Relaxed structures: amorphous SiO2/HfO2 with an oxide layer of 75% B and 25% Sc

Each slab has the added oxide between SiO2 below and HfO2 above. Learned potentials melted, quenched and relaxed it. DFT then relaxed only its middle, for up to 12 steps.

A slab (B6Hf24O108Sc2Si24), relaxed in r2SCAN:
164
Lattice="10.5 0 0 0 10.5 0 0 0 29" pbc="T T F"
O 2.996 5.014 5.296
O 5.246 6.572 5.636
O 5.366 3.873 5.697
Si 4.455 5.193 5.999
O 7.318 8.254 6.231
O 0.257 4.085 6.26
O 7.016 1.911 6.435
Si 1.819 4.564 6.363
O 10.146 8.079 6.585
Si 5.887 7.631 6.721
O 3.101 0.407 6.817
O 2.465 3.141 6.885
Si 5.922 2.995 6.957
O 1.563 6.036 7.027
O 4.772 8.794 6.974
Si 8.675 8.676 7.069
O 8.685 10.321 7.118
O 2.119 8.527 7.403
Si 8.118 1.306 7.469
Si 0.922 7.451 7.466
Si 3.418 9.474 7.55
Si 3.167 1.871 7.565
O 9.255 2.443 7.58
O 4.739 2.2 7.713
Si 10.026 3.853 7.714
O 4.248 5.209 7.657
O 6.521 4.073 8.048
O 9.201 5.213 8.114
O 6.17 6.789 8.095
O 8.483 7.932 8.495
Si 5.619 5.339 8.567
O 7.323 1.287 8.884
O 0.644 3.569 8.867
O 2.486 1.594 9.02
Si 9.276 6.598 9.013
O 0.328 7.123 8.959
O 3.622 9.763 9.153
Si 2.547 0.205 9.925
O 5.399 5.555 10.11
O 1.03 10.1 10.083
Si 8.179 1.304 10.299
O 9.371 2.408 10.35
O 8.482 6.431 10.427
Si 0.236 3.266 10.451
O 8.957 10.412 10.5
B 4.574 5.173 11.07
Si 10.32 9.801 11.128
O 3.173 0.128 11.384
O 1.376 2.505 11.365
O 10.36 4.581 11.35
O 9.936 8.268 11.402
O 4.433 3.858 11.506
O 7.205 1.576 11.565
Si 8.592 7.432 11.737
O 3.854 5.996 11.931
O 7.917 4.02 12.215
O 7.328 8.363 12.192
Si 9.29 4.809 12.573
O 0.162 10.372 12.601
Si 7.346 2.622 12.79
Si 3.755 4.606 12.813
Si 3.696 0.196 12.894
Si 2.021 2.516 12.876
O 8.993 6.356 12.892
O 5.166 10.034 13.012
O 3.476 1.815 13.113
O 2.288 4.082 13.278
Si 6.46 9.068 13.436
O 6.007 2.701 13.637
O 8.562 2.118 13.865
O 2.513 10.04 13.861
Si 0.983 0.117 13.979
O 1.065 1.776 13.953
O 9.872 4.14 13.963
O 4.621 4.671 14.148
O 5.799 7.775 14.192
O 7.492 9.905 14.362
B 9.438 3.011 14.57
B 5.713 3.653 14.666
O 6.921 4.448 14.901
O 0.077 10.194 15.263
Sc 8.701 0.566 15.362
B 5.146 7.881 15.397
O 1.783 6.181 15.68
O 9.694 2.572 15.823
O 5.072 3.121 15.808
Sc 3.342 5.063 15.802
O 8.154 6.251 15.781
B 7.29 5.169 15.954
O 4.748 6.672 16.006
O 5.02 9.121 15.951
B 8.148 7.287 16.652
O 1.687 4.212 17.244
Hf 0.599 6.247 17.205
O 9.327 7.795 17.192
O 6.87 4.866 17.254
O 7.013 7.714 17.298
O 9.026 0.513 17.368
O 6.515 1.053 17.395
O 1.353 8.192 17.481
O 1.173 1.075 17.569
O 3.978 1.082 17.584
Hf 5.306 2.7 17.714
Hf 0.196 2.899 17.728
O 4.207 4.661 17.674
O 9.649 4.72 17.653
Hf 0.213 9.824 17.779
Hf 5.207 9.934 17.767
Hf 5.351 6.352 18.03
O 4.324 8.074 18.108
Hf 7.881 1.009 18.974
O 6.877 2.917 19.042
Hf 8.144 4.634 19.047
O 1.628 6.215 18.955
Hf 2.637 1.086 19.133
Hf 2.744 4.48 19.132
Hf 2.648 8.073 19.144
O 6.815 9.699 19.117
Hf 8.094 7.995 19.164
O 9.351 2.689 19.339
O 1.517 2.849 19.378
O 6.834 6.284 19.41
O 1.538 9.828 19.353
O 4.092 2.798 19.507
O 9.403 9.666 19.47
O 4.05 6.191 19.646
O 9.336 6.376 19.595
O 4.043 9.968 19.576
O 2.925 1.056 21.219
O 8.176 1.057 21.208
O 2.926 4.535 21.217
O 8.177 4.534 21.209
O 2.938 8.045 21.214
O 8.189 8.045 21.204
O 0.206 1.047 21.415
O 5.454 1.047 21.414
O 0.206 4.54 21.415
O 5.455 4.54 21.414
O 0.216 8.043 21.405
O 5.465 8.044 21.402
Hf 4.338 2.794 21.705
Hf 9.589 2.793 21.698
Hf 4.35 6.293 21.696
Hf 9.602 6.292 21.691
Hf 4.349 9.794 21.698
Hf 9.602 9.794 21.69
Hf 1.679 1.045 22.806
Hf 6.933 1.046 22.797
Hf 1.681 4.54 22.805
Hf 6.933 4.54 22.798
Hf 1.687 8.042 22.799
Hf 6.939 8.043 22.79
O 0.532 2.793 23.228
O 2.975 2.796 23.186
O 5.784 2.795 23.227
O 8.226 2.795 23.177
O 0.543 6.296 23.222
O 2.984 6.293 23.169
O 5.794 6.298 23.218
O 8.234 6.292 23.16
O 0.542 9.79 23.221
O 2.983 9.796 23.17
O 5.795 9.791 23.22
O 8.234 9.797 23.159

A slab (B6Hf24O108Sc2Si24), relaxed in r2SCAN:
164
Lattice="10.5 0 0 0 10.5 0 0 0 29" pbc="T T F"
O 10.183 8.895 5.33
O 0.717 1.18 5.553
O 9.416 6.224 5.601
O 10.373 3.712 5.679
O 4.187 0.811 6.048
O 7.665 4.291 5.951
Si 0.645 10.102 6.025
O 5.076 3.48 6.093
Si 9.2 7.764 6.096
O 7.568 8.087 6.15
O 2.51 2.918 6.23
O 2.205 9.547 6.181
Si 9.216 4.729 6.255
Si 0.905 2.618 6.356
O 4.89 8.663 6.503
Si 3.995 2.358 6.622
Si 6.223 4.49 6.699
O 5.842 6.102 6.66
Si 3.746 9.859 6.721
Si 6.169 7.696 6.959
O 10.27 10.38 7.359
O 9.73 7.758 7.631
O 9.373 4.705 7.885
O 0.59 2.769 7.976
O 4.166 2.169 8.242
O 6.368 3.982 8.226
O 3.679 10.112 8.342
Si 9.988 9.17 8.372
O 6.127 0.39 8.524
O 6.428 7.874 8.582
Si 10.389 3.931 8.898
Si 4.596 0.791 9.005
O 0.977 9.071 8.992
O 8.571 9.499 9.049
Si 7.442 4.194 9.51
Si 7.247 10.246 9.59
O 1.001 4.744 9.696
O 7.471 5.804 9.724
O 9.012 3.544 9.78
Si 6.532 7.124 10.086
O 5.021 6.538 10.345
O 2.896 8.05 10.274
O 7.926 0.969 10.419
Si 1.351 8.405 10.418
O 4.428 1.173 10.555
O 6.593 9.114 10.623
O 6.746 3.344 10.739
O 0.524 7.066 10.857
Si 1.089 5.536 11.119
Si 3.712 6.964 11.154
Si 7.515 2.11 11.497
O 2.672 5.743 11.493
O 1.052 9.492 11.607
O 7.114 7.081 11.775
Si 4.744 1.278 12.141
B 1.025 0.148 12.204
O 0.236 4.665 12.165
O 6.362 1.248 12.336
O 8.725 2.676 12.409
O 4.178 7.77 12.46
Sc 7.066 9.027 12.643
O 3.935 10.489 12.679
O 0.992 1.239 12.752
O 4.354 2.598 13.009
Si 9.529 3.961 13.045
O 8.414 5.146 13.147
Si 7.234 6.205 13.181
O 8.389 10.256 13.259
Si 4.116 9.071 13.438
O 5.842 5.454 13.564
O 5.641 9.152 13.988
O 7.463 7.412 14.235
O 2.916 8.806 14.446
O 10.114 3.565 14.48
B 4.872 5.666 14.516
Si 4.436 3.034 14.564
O 10.33 9.598 14.697
O 4.039 4.603 14.772
Si 8.859 10.29 14.765
O 4.748 6.832 15.225
O 3.349 2.109 15.32
O 5.846 2.791 15.388
B 0.789 9.749 15.638
O 8.889 1.159 15.673
O 7.85 9.52 15.838
Hf 6.335 8.143 15.924
Sc 10.493 2.414 15.989
O 1.103 0.494 16.168
Hf 3.231 8.11 16.296
O 4.815 9.558 16.252
O 1.23 8.695 16.39
B 2.875 2.252 16.575
B 6.361 2.767 16.653
O 1.95 3.262 16.835
O 6.912 3.818 17.337
O 7.227 6.795 17.262
O 6.335 1.587 17.478
O 9.971 4.059 17.458
O 2.525 6.477 17.466
Hf 8.269 0.211 17.648
O 3.33 1.473 17.618
O 4.838 7.652 17.703
O 10.061 1.451 17.88
Hf 1.26 4.964 17.932
Hf 8.353 5.351 18.061
O 2.946 9.332 18.091
O 9.604 9.438 18.079
Hf 0.939 10.129 18.174
Hf 4.824 10.17 18.209
O 10.202 6.468 18.297
O 6.761 9.414 18.274
O 4.682 3.581 19.247
B 0.537 7.111 19.2
Hf 6.28 7.529 19.231
Hf 3.246 7.567 19.322
O 1.073 8.339 19.306
Hf 3.108 2.442 19.427
Hf 9.921 2.624 19.424
Hf 6.458 2.668 19.36
O 1.341 3.568 19.409
O 8.256 3.752 19.505
O 8.153 1.175 19.608
O 1.355 0.913 19.745
O 7.886 6.281 19.725
O 4.806 1.099 19.757
O 1.422 6.128 19.76
O 4.748 6.272 19.828
O 4.746 8.901 19.85
O 3 2.16 21.43
O 6.499 2.157 21.431
O 10.005 2.162 21.432
O 2.998 7.409 21.429
O 6.503 7.406 21.427
O 10.01 7.412 21.43
O 2.996 4.882 21.627
O 6.499 4.88 21.624
O 10 4.883 21.624
O 3.001 10.133 21.63
O 6.5 10.13 21.624
O 10.002 10.133 21.629
Hf 1.251 0.748 21.917
Hf 4.749 0.746 21.916
Hf 8.249 0.744 21.916
Hf 1.249 5.999 21.913
Hf 4.747 5.994 21.909
Hf 8.248 5.995 21.911
Hf 2.996 3.409 23.016
Hf 6.496 3.408 23.015
Hf 9.999 3.411 23.016
Hf 3 8.658 23.016
Hf 6.5 8.656 23.014
Hf 10.003 8.66 23.018
O 1.249 2.118 23.389
O 4.748 2.113 23.389
O 8.245 2.113 23.387
O 1.246 4.56 23.442
O 4.748 4.554 23.437
O 8.248 4.555 23.438
O 1.25 7.366 23.39
O 4.751 7.361 23.383
O 8.25 7.363 23.383
O 1.252 9.808 23.446
O 4.752 9.803 23.441
O 8.248 9.805 23.442

A slab (B6Hf24O108Sc2Si24), relaxed in r2SCAN:
164
Lattice="10.5 0 0 0 10.5 0 0 0 29" pbc="T T F"
O 1.71 0.561 5.399
O 2.025 3.406 5.526
O 8.828 3.955 5.837
O 2.77 6.049 5.788
O 9.518 6.581 5.778
O 4.935 7.755 5.901
O 2.35 8.626 5.906
O 10.242 9.147 5.872
Si 1.447 2 6.119
O 10.325 1.927 6.242
Si 1.227 9.735 6.242
O 7.623 1.511 6.347
Si 3.375 7.465 6.357
Si 2.111 4.739 6.502
O 7.717 8.217 6.453
Si 8.882 2.516 6.614
Si 9.522 5.212 6.621
Si 9.323 7.994 6.56
Si 6.15 8.318 6.873
O 0.576 4.932 7
O 5.924 9.937 6.965
Si 6.875 0.625 7.513
O 2.175 1.933 7.576
O 3.033 4.495 7.798
O 1.116 10.161 7.831
O 8.635 5.38 7.988
O 3.365 7.484 7.982
O 9.944 7.774 8.067
O 8.842 2.826 8.212
O 5.944 7.46 8.253
O 8.086 10.448 8.358
O 5.98 1.523 8.505
Si 1.67 0.915 8.729
Si 8.258 4.146 8.964
Si 4.543 7.228 9.071
O 6.67 3.954 9.187
Si 3.334 4.364 9.381
O 7.905 8.097 9.524
Si 5.821 2.654 9.615
O 4.284 3.106 9.627
Si 9.524 7.938 9.602
O 2.655 0.124 9.725
O 0.749 1.851 9.708
O 4.152 5.785 9.829
Si 8.119 9.696 9.777
O 9.715 9.503 10.149
O 2.078 4.057 10.364
O 8.992 4.265 10.381
O 4.84 8.192 10.409
O 9.767 6.86 10.767
O 6.978 10.054 10.811
O 6.405 2.151 10.989
Si 1.353 2.69 10.98
O 4.663 0.318 11.177
Si 3.042 0.237 11.317
Si 5.528 9.48 11.261
O 7.058 6.253 11.387
O 2.363 1.678 11.765
Si 8.507 6.707 11.833
Si 9.222 3.875 11.924
O 0.179 3.195 11.985
Sc 5.228 5.983 12.067
O 2.912 9.437 12.238
O 5.466 4.14 12.393
Si 6.387 2.81 12.473
O 8.016 3.106 12.603
O 9.145 5.383 12.73
O 8.35 8.027 12.737
O 5.805 8.924 12.8
O 5.908 1.838 13.606
O 4.374 6.694 13.69
Si 7.263 8.793 13.686
O 10.198 10.333 13.82
O 7.817 10.248 14.037
Hf 3.67 8.745 14.121
B 9.006 0.425 14.218
Si 8.908 5.458 14.525
O 2.036 10.196 14.48
O 9.074 1.656 14.726
O 7.329 5.708 14.71
B 0.642 10.012 14.739
O 9.791 6.738 14.758
B 2.397 1.011 14.901
O 3.641 1.415 14.906
O 9.342 3.969 14.898
O 2.447 7.552 15.044
O 6.837 7.978 14.992
B 8.506 2.843 15.123
O 1.241 1.647 15.272
B 6.571 6.671 15.394
Hf 5.403 2.285 15.521
O 7.291 2.968 15.615
Hf 3.51 5.733 15.57
O 4.507 9.393 15.701
O 4.54 4.027 15.9
O 1.56 5.343 15.904
O 0.31 9.334 15.87
Hf 0.708 7.224 16.101
O 5.649 6.36 16.317
B 1.047 2.008 16.591
O 5.732 1.179 17.184
O 1.839 2.935 17.157
O 0.03 1.325 17.264
O 10.118 6.249 17.426
O 3.347 5.936 17.523
O 2.601 0.375 17.605
Hf 4.38 10.14 17.637
O 1.624 8.13 17.843
O 9.656 3.706 17.969
Hf 0.853 4.597 17.965
Hf 0.683 9.942 17.962
Hf 5.23 4.905 18.095
O 6.785 3.787 18.406
O 9.58 9.001 18.559
O 4.299 3.275 18.737
O 4.263 8.572 18.743
Sc 2.728 2.067 19.141
Hf 6.195 2.065 19.108
Hf 3.023 7.162 19.15
Hf 9.887 2.183 19.177
Hf 9.638 7.121 19.206
O 4.561 0.771 19.516
O 8.048 1.28 19.461
O 1.131 3.315 19.54
O 1.075 6.087 19.548
O 0.898 0.657 19.597
O 8.11 6.136 19.628
O 4.581 5.935 19.65
O 2.803 2.02 21.268
O 6.303 2.027 21.274
O 9.797 2.024 21.262
O 2.812 7.268 21.264
O 6.318 7.275 21.267
O 9.802 7.27 21.259
O 2.808 4.741 21.464
O 6.307 4.748 21.471
O 9.807 4.742 21.46
O 2.81 9.993 21.456
O 6.308 9.997 21.463
O 9.805 9.996 21.452
Hf 1.056 0.608 21.741
Hf 8.056 0.616 21.748
Hf 1.057 5.854 21.745
Hf 8.06 5.863 21.75
Hf 4.558 0.612 21.754
Hf 4.558 5.859 21.753
Hf 2.809 8.522 22.846
Hf 9.808 8.524 22.842
Hf 2.804 3.27 22.856
Hf 6.305 3.277 22.86
Hf 9.803 3.271 22.852
Hf 6.313 8.525 22.852
O 1.048 1.974 23.217
O 4.551 1.977 23.23
O 8.056 1.982 23.226
O 1.058 7.227 23.212
O 4.563 7.228 23.223
O 8.068 7.231 23.224
O 1.055 4.418 23.28
O 4.552 4.42 23.284
O 8.057 4.425 23.281
O 1.059 9.668 23.267
O 4.558 9.668 23.276
O 8.061 9.675 23.274

A slab (B6Hf24O108Sc2Si24), relaxed in r2SCAN:
164
Lattice="10.5 0 0 0 10.5 0 0 0 29" pbc="T T F"
O 8.546 9.016 5.361
O 9.991 1.163 5.558
O 8.214 6.169 5.591
O 1.482 3.083 5.987
O 9.409 3.753 6.004
Si 7.879 7.685 6.125
Si 9.007 10.452 6.113
O 6.736 4.058 6.187
O 7.59 0.715 6.33
Si 10.462 2.546 6.347
O 2.165 5.665 6.27
O 6.249 7.796 6.28
Si 8.198 4.75 6.434
O 4.088 3.887 6.607
O 3.49 7.952 6.574
Si 2.477 4.132 6.755
O 5.176 10.099 6.796
Si 4.969 8.501 7.018
Si 5.566 3.624 7.235
Si 2.273 7.023 7.168
O 0.841 7.789 7.217
Si 6.334 0.602 7.348
O 9.816 9.944 7.438
O 5.664 2.043 7.548
O 8.616 7.689 7.562
O 10.492 2.224 7.93
Si 10.016 8.405 7.939
O 8.33 4.993 8.051
O 2.137 4.033 8.339
O 5.89 4.426 8.634
O 4.992 8.235 8.607
O 6.987 0.029 8.713
O 2.608 6.528 8.693
Si 7.31 4.896 9.315
Si 10.377 1.611 9.42
Si 1.968 5.208 9.449
O 10.197 8.316 9.532
O 9.029 0.815 9.608
O 6.849 6.407 9.769
O 1.131 0.659 9.922
O 0.377 5.332 9.883
Si 5.967 7.779 9.879
Si 7.742 10.419 10.177
O 8.256 4.237 10.416
O 7.011 8.892 10.404
O 10.473 2.861 10.458
Si 9.878 4.309 10.71
O 2.786 4.887 10.817
O 4.862 7.472 11.044
Si 9.986 8.57 11.089
O 7.042 1.007 11.175
Si 1.355 0.267 11.476
O 8.97 9.777 11.464
O 9.438 7.262 11.845
O 0.882 9.165 11.759
O 2.908 0.447 11.88
B 4.112 7.798 12.106
O 9.824 4.769 12.276
Si 3.295 5.277 12.295
O 0.432 1.062 12.514
O 4.852 4.796 12.476
O 3.168 6.892 12.556
Si 6.847 1.14 12.745
Si 8.985 6.049 12.803
O 4.27 8.947 12.828
O 7.375 5.767 12.919
Si 3.978 0.018 12.995
O 5.274 0.933 12.997
O 7.161 2.668 13.274
Sc 9.66 10.436 13.364
O 2.355 4.61 13.45
Si 5.944 5.317 13.568
O 7.789 0.209 13.653
O 9.494 6.433 14.296
O 5.214 6.481 14.395
O 3.459 0.268 14.532
B 6.939 3.056 14.558
B 1.737 4.663 14.663
O 6.22 4.194 14.757
O 0.548 4.012 14.879
O 10.171 1.197 15.151
B 8.633 6.485 15.371
O 7.555 2.433 15.649
O 7.963 7.647 15.613
O 2.329 5.361 15.745
O 5.293 8.948 15.672
Sc 4.027 7.024 15.755
Si 4.047 10.004 15.818
Hf 9.681 3.136 15.961
O 8.484 5.316 16.116
O 2.882 8.92 16.201
B 10.135 0.508 16.337
O 0.095 9.758 16.599
O 4.484 0.484 17.039
Hf 6.803 8.511 16.981
O 5.514 6.676 17.212
O 9.539 1.284 17.34
O 0.492 3.619 17.475
O 0.362 7.02 17.543
O 5.823 3.546 17.603
O 7.529 10.318 17.634
Hf 7.083 1.845 17.724
O 2.935 6.967 17.736
Hf 1.535 8.721 17.742
O 8.396 3.493 17.755
Hf 7.107 5.223 17.841
Hf 1.569 5.372 17.75
O 7.887 7.099 18.061
O 2.088 0.22 18.284
O 5.412 8.837 18.706
Hf 4.215 0.008 18.995
B 1.732 1.281 19.06
Hf 4.452 7.093 19.053
Hf 9.279 10.442 19.114
O 5.522 1.605 19.188
Hf 9.802 3.505 19.215
Hf 4.598 3.56 19.217
O 2.989 4.803 19.15
Hf 9.528 7.098 19.177
O 0.172 8.915 19.258
O 0.283 5.306 19.398
O 5.565 5.331 19.434
O 0.483 1.631 19.457
O 8.256 1.744 19.575
O 2.906 1.892 19.575
O 8.289 5.155 19.592
O 3.023 8.726 19.559
O 8.255 8.826 19.726
O 4.16 0 21.254
O 9.412 0.002 21.262
O 4.158 3.504 21.255
O 9.409 3.505 21.262
O 4.16 7.002 21.254
O 9.411 7.001 21.261
O 1.632 0.007 21.453
O 6.884 0.009 21.453
O 1.63 3.507 21.45
O 6.883 3.508 21.454
O 1.633 7.006 21.452
O 6.885 7.008 21.455
Hf 2.746 1.758 21.738
Hf 7.998 1.758 21.745
Hf 2.747 5.257 21.738
Hf 7.999 5.258 21.747
Hf 2.748 8.757 21.739
Hf 8 8.758 21.746
Hf 0.164 0.006 22.846
Hf 5.411 0.006 22.839
Hf 0.164 3.506 22.845
Hf 5.411 3.506 22.839
Hf 0.163 7.006 22.844
Hf 5.411 7.007 22.84
O 4.116 1.755 23.209
O 9.368 1.758 23.218
O 4.118 5.258 23.21
O 9.369 5.258 23.221
O 4.118 8.755 23.212
O 9.37 8.754 23.219
O 1.309 1.758 23.266
O 6.557 1.757 23.267
O 1.311 5.256 23.265
O 6.558 5.256 23.267
O 1.31 8.758 23.265
O 6.558 8.759 23.266

A slab (B6Hf24O108Sc2Si24), relaxed in r2SCAN:
164
Lattice="10.5 0 0 0 10.5 0 0 0 29" pbc="T T F"
O 1.194 2.421 5.322
O 9.444 0.815 5.681
O 3.773 2.955 5.747
O 1.853 4.984 5.704
O 1.628 7.661 5.8
Si 2.246 3.444 6.039
O 3.962 6.274 6.026
O 5.391 8.342 5.956
O 7.312 9.922 5.98
O 5.031 0.62 6.096
Si 0.433 1.247 6.144
O 1.341 10.381 6.1
O 9.752 8.802 6.27
Si 2.404 6.354 6.394
O 6.418 5.698 6.527
Si 0.856 8.887 6.538
Si 8.786 10.09 6.533
Si 5.823 9.786 6.569
Si 4.861 2.137 6.654
O 6.269 3.005 6.666
Si 5.295 6.881 6.669
Si 6.443 4.4 7.519
O 0.125 1.775 7.647
O 2.088 3.343 7.638
O 2.34 6.485 8.024
O 1.108 8.76 8.135
O 8.699 10.322 8.148
O 4.353 1.982 8.205
O 5.719 9.681 8.198
O 5.27 7.155 8.271
O 5.158 4.375 8.514
O 7.704 4.504 8.55
Si 0.986 2.712 8.627
Si 1.553 7.498 9.037
Si 5.941 8.342 9.127
O 0.121 3.906 9.274
Si 4.546 3.12 9.372
O 7.549 8.323 9.366
Si 8.291 9.763 9.61
O 1.487 1.653 9.746
O 0.412 6.609 9.716
O 2.658 7.996 10.093
Si 7.838 4.52 10.175
O 3.346 3.696 10.316
Si 0.135 5.137 10.326
O 7.39 0.412 10.354
O 5.515 2.364 10.425
O 8.002 2.977 10.632
O 5.315 8.689 10.555
O 9.45 9.413 10.717
O 6.562 5.308 10.807
O 9.108 5.283 10.794
Si 6.925 1.841 10.983
Si 1.415 1.085 11.257
O 1.194 4.667 11.441
O 2.097 10.139 11.415
Si 2.534 8.59 11.585
Si 2.471 3.696 11.708
O 10.393 1.006 11.839
O 2.184 2.171 12.139
Si 5.39 8.6 12.172
Si 9.676 10.106 12.178
Si 6.205 5.834 12.294
O 1.442 7.615 12.272
O 4.611 5.743 12.491
O 6.474 7.427 12.502
O 3.826 8.421 12.519
O 6.827 1.737 12.605
B 0.346 7.884 13.004
O 5.795 9.909 13.002
O 3.021 4.232 13.119
O 8.356 10.181 13.097
O 0.059 9.236 13.24
O 7.034 4.826 13.293
B 3.62 5.424 13.371
Si 6.941 0.41 13.529
O 10.04 6.936 13.477
O 3.17 6.24 14.374
B 6.64 4.753 14.603
O 9.591 4.559 14.868
O 5.726 5.706 14.942
O 7.154 0.582 15.101
O 9.866 1.189 15.093
B 2.163 5.994 15.276
Hf 9.766 6.399 15.337
Sc 9.079 9.964 15.419
O 7.109 3.881 15.527
O 1.304 7.087 15.569
Hf 9.08 2.853 15.659
O 8.333 7.819 15.653
O 1.971 4.83 15.916
B 5.222 6.127 16.139
O 5.223 7.42 16.454
O 4.89 5.194 17.112
O 10.46 9.325 17.058
O 10.318 3.169 17.223
Hf 6.993 8.072 17.194
O 8.094 9.883 17.227
O 7.955 2.473 17.367
O 10.304 6.075 17.411
O 5.352 2.467 17.509
O 5.65 9.662 17.536
O 7.463 6.02 17.572
Hf 1.284 7.887 17.575
Hf 6.658 4.095 17.675
Sc 6.72 0.837 17.78
Hf 1.445 4.374 17.812
O 2.806 8.996 17.899
O 2.133 2.314 17.965
O 2.406 6.293 18.164
B 1.782 1.271 18.784
Hf 9.396 9.611 18.831
Hf 4.068 2.491 19.009
Hf 9.347 2.615 18.962
Hf 4.175 5.916 18.965
Hf 9.069 6.073 18.995
O 8.175 7.976 18.963
Hf 4.309 9.565 18.966
O 8.374 0.835 19.247
O 0.499 0.976 19.24
O 3.015 4.218 19.186
O 8.139 4.234 19.177
O 2.909 0.707 19.336
O 5.502 4.304 19.432
O 5.172 7.719 19.394
O 0.249 7.912 19.379
O 5.464 0.837 19.483
O 0.186 4.364 19.469
O 4.318 2.566 21.092
O 9.569 2.568 21.091
O 4.317 6.069 21.091
O 9.567 6.069 21.09
O 4.317 9.567 21.09
O 9.568 9.57 21.089
O 1.596 2.56 21.287
O 6.846 2.562 21.288
O 1.596 6.059 21.286
O 6.846 6.06 21.289
O 1.596 9.561 21.287
O 6.846 9.561 21.286
Hf 0.482 0.811 21.576
Hf 5.733 0.81 21.574
Hf 0.483 4.311 21.575
Hf 5.733 4.312 21.576
Hf 0.484 7.811 21.573
Hf 5.733 7.811 21.575
Hf 3.069 2.56 22.677
Hf 8.32 2.561 22.677
Hf 3.068 6.06 22.676
Hf 8.319 6.061 22.675
Hf 3.069 9.559 22.675
Hf 8.319 9.56 22.675
O 4.364 0.812 23.047
O 9.615 0.815 23.049
O 4.364 4.315 23.048
O 9.615 4.316 23.045
O 4.364 7.815 23.048
O 9.615 7.816 23.046
O 1.924 0.81 23.101
O 7.174 0.811 23.099
O 1.923 4.309 23.101
O 7.174 4.311 23.104
O 1.923 7.809 23.099
O 7.174 7.811 23.1

A slab (B6Hf24O108Sc2Si24), relaxed in r2SCAN:
164
Lattice="10.5 0 0 0 10.5 0 0 0 29" pbc="T T F"
O 4.05 3.231 5.388
O 6.595 4.036 5.461
O 1.349 4.02 5.641
O 7.47 6.649 5.652
O 6.12 1.372 5.798
O 5.039 7.69 5.806
O 3.249 5.728 5.871
Si 5.555 2.891 5.973
O 6.96 9.418 6.008
Si 2.902 4.169 6.121
O 9.084 4.483 6.06
Si 7.578 5.099 6.225
Si 6.583 7.89 6.288
O 8.576 0.774 6.48
Si 0.034 3.964 6.625
Si 3.808 7.034 6.635
Si 7.029 0.372 6.734
O 2.605 8.134 6.745
O 0.008 2.388 7.013
O 0.534 10.145 6.977
Si 9.966 0.881 7.29
O 5.448 2.96 7.579
Si 1.488 8.949 7.631
O 2.979 3.756 7.712
O 0.316 5.029 7.817
O 6.995 5.216 7.761
O 6.71 7.757 7.912
O 4.504 6.445 8.009
O 0.514 7.755 8.187
O 6.599 0.377 8.358
Si 4.164 3.02 8.536
Si 6.077 6.374 8.479
O 2.411 9.719 8.716
O 9.461 0.794 8.819
Si 0.559 6.25 8.828
O 3.743 1.508 8.945
Si 7.883 0.837 9.374
O 2.084 6.161 9.418
Si 2.742 0.507 9.713
O 4.692 3.802 9.82
O 7.636 2.336 10.038
O 10.132 5.861 10.146
O 6.278 6.232 10.062
O 1.601 1.407 10.487
O 7.538 0.108 10.817
Si 2.508 6.563 10.924
O 3.547 10.454 10.987
O 2.377 8.153 11.118
O 3.999 6.185 11.292
Si 7.146 1.601 11.446
Si 4.772 3.294 11.355
O 0.533 3.529 11.41
Si 0.113 5.095 11.528
Si 5.571 5.96 11.482
O 5.564 1.914 11.636
Si 1.738 2.473 11.757
O 3.225 3.173 11.759
O 1.505 5.817 11.947
Si 3.256 9.223 11.943
O 5.664 4.45 12.072
O 4.722 8.735 12.303
O 6.224 6.948 12.581
O 9.511 5.293 12.712
O 7.921 1.937 12.793
B 5.808 8.208 12.885
O 1.75 1.966 13.296
O 2.333 9.509 13.276
O 9.793 0.636 13.523
B 8.613 1.222 13.744
O 6.543 8.965 13.764
B 9.578 5.236 14.083
O 1.471 7.154 14.199
O 3.016 4.734 14.412
Sc 0.935 0.563 14.577
Si 2.36 8.476 14.568
O 0.297 4.915 14.701
Si 1.723 5.657 14.785
O 3.833 7.886 14.788
O 3.776 0.824 14.869
O 8.508 5.463 14.878
O 8.004 1.166 14.999
B 6.874 8.475 14.973
Hf 3.17 2.755 15.132
O 6.314 7.323 15.486
B 4.833 0.844 15.743
O 7.842 9.094 15.736
O 1.703 9.363 15.715
O 1.422 2.179 15.871
O 5.24 2.19 15.945
Si 8.506 0.064 16.064
Hf 4.315 6.49 16.076
O 10.089 10.494 16.217
O 5.642 5.042 16.329
O 2.186 5.967 16.368
O 5.354 10.274 16.41
Hf 7.564 5.962 16.529
O 3.345 3.415 17.098
O 9.445 6.533 17.361
O 7.834 0.35 17.555
Hf 5.486 3.365 17.645
O 7.542 4.251 17.748
O 4.519 7.478 17.719
Sc 1.015 9.808 17.703
O 2.583 0.668 17.781
Hf 1.583 2.513 17.92
O 7.26 7.627 17.91
Hf 6.283 9.375 17.948
Hf 0.747 6.061 17.966
O 0.245 4.063 18.249
O 1.724 7.815 18.201
O 0.113 1.252 18.549
O 5.362 1.68 18.708
O 9.946 9.263 18.908
Hf 8.931 0.611 19.305
O 4.756 4.408 19.253
Hf 8.887 4.35 19.308
Hf 8.803 7.634 19.292
Hf 3.386 7.931 19.31
O 4.823 9.461 19.294
Hf 3.75 0.768 19.375
O 10.29 6.175 19.708
O 2.517 2.46 19.788
O 8.157 2.501 19.773
O 2.864 5.787 19.819
O 7.556 9.49 19.774
O 7.716 5.912 19.87
O 2.374 9.604 19.868
B 3.784 4.747 20.054
O 8.888 0.764 21.448
O 3.634 7.757 21.449
O 8.884 7.759 21.444
O 3.639 0.763 21.455
O 3.637 4.259 21.456
O 8.886 4.261 21.45
O 1.109 0.762 21.649
O 6.356 0.758 21.645
O 1.107 4.26 21.649
O 6.356 4.258 21.648
O 1.103 7.76 21.638
O 6.354 7.759 21.638
Hf 2.223 2.512 21.939
Hf 7.472 2.509 21.933
Hf 2.22 6.012 21.933
Hf 7.47 6.01 21.927
Hf 2.22 9.509 21.931
Hf 7.47 9.509 21.925
Hf 4.885 0.756 23.04
Hf 10.134 0.759 23.036
Hf 4.884 4.258 23.041
Hf 10.131 4.26 23.038
Hf 4.883 7.757 23.033
Hf 10.131 7.759 23.03
O 3.586 2.512 23.419
O 8.835 2.512 23.41
O 3.585 6.012 23.41
O 8.833 6.015 23.406
O 3.586 9.508 23.405
O 8.835 9.511 23.401
O 0.777 2.51 23.463
O 6.029 2.506 23.459
O 0.776 6.012 23.457
O 6.028 6.01 23.455
O 0.778 9.507 23.455
O 6.03 9.505 23.455
